Relaxed structures from a DFT study of gaseous HCHO; name: formaldehyde

They can include metastable forms and fragments. An ion may have rearranged or come apart. Learned potentials proposed many of the starting structures.

The cation of C(O)H2 (1 C, 2 H and 1 O atoms, charge +1, doublet), relaxed in ωB97X-D3(BJ):
4
pbc="F F F"
C -0.015 -0.015 -0.001
O 0.81 0.842 0.039
H 0.118 -0.939 0.614
H -0.914 0.113 -0.653
